Relaxed crystal structures

Mg2Pd8P (P4/mmm), relaxed in r2SCAN:
{"group": "P4/mmm", "cell": {"a": 3.912, "c": 10.877}, "sites": [["Mg", "2g", 0, 0, 0.3155], ["Pd", "2e", 0, 0.5, 0.5], ["Pd", "2h", 0.5, 0.5, 0.3166], ["Pd", "4i", 0, 0.5, 0.1288], ["P", "1c", 0.5, 0.5, 0]]}

MgPdP (F-43m), relaxed in r2SCAN:
{"group": "F-43m", "cell": {"a": 5.872}, "sites": [["P", "4a", 0, 0, 0], ["Pd", "4c", 0.25, 0.25, 0.25], ["Mg", "4d", 0.75, 0.75, 0.75]]}

Mg2Pd5P2 (P4/mmm), relaxed in PBEsol:
{"group": "P4/mmm", "cell": {"a": 4.039, "c": 8.313}, "sites": [["Mg", "1a", 0, 0, 0], ["Pd", "1c", 0.5, 0.5, 0], ["Pd", "4i", 0, 0.5, 0.2369], ["P", "2h", 0.5, 0.5, 0.3724], ["Mg", "1b", 0, 0, 0.5]]}

MgPd11P2 (P4/mmm), relaxed in r2SCAN:
{"group": "P4/mmm", "cell": {"a": 3.912, "c": 13.729}, "sites": [["Mg", "1a", 0, 0, 0], ["Pd", "1c", 0.5, 0.5, 0], ["Pd", "4i", 0, 0.5, 0.1481], ["P", "2h", 0.5, 0.5, 0.2494], ["Pd", "4i", 0, 0.5, 0.3518], ["Pd", "1b", 0, 0, 0.5], ["Pd", "1d", 0.5, 0.5, 0.5]]}

MgPd2 (I4/mmm), relaxed in r2SCAN:
{"group": "I4/mmm", "cell": {"a": 2.991, "c": 10.255}, "sites": [["Mg", "2a", 0, 0, 0], ["Pd", "4e", 0, 0, 0.3398]]}
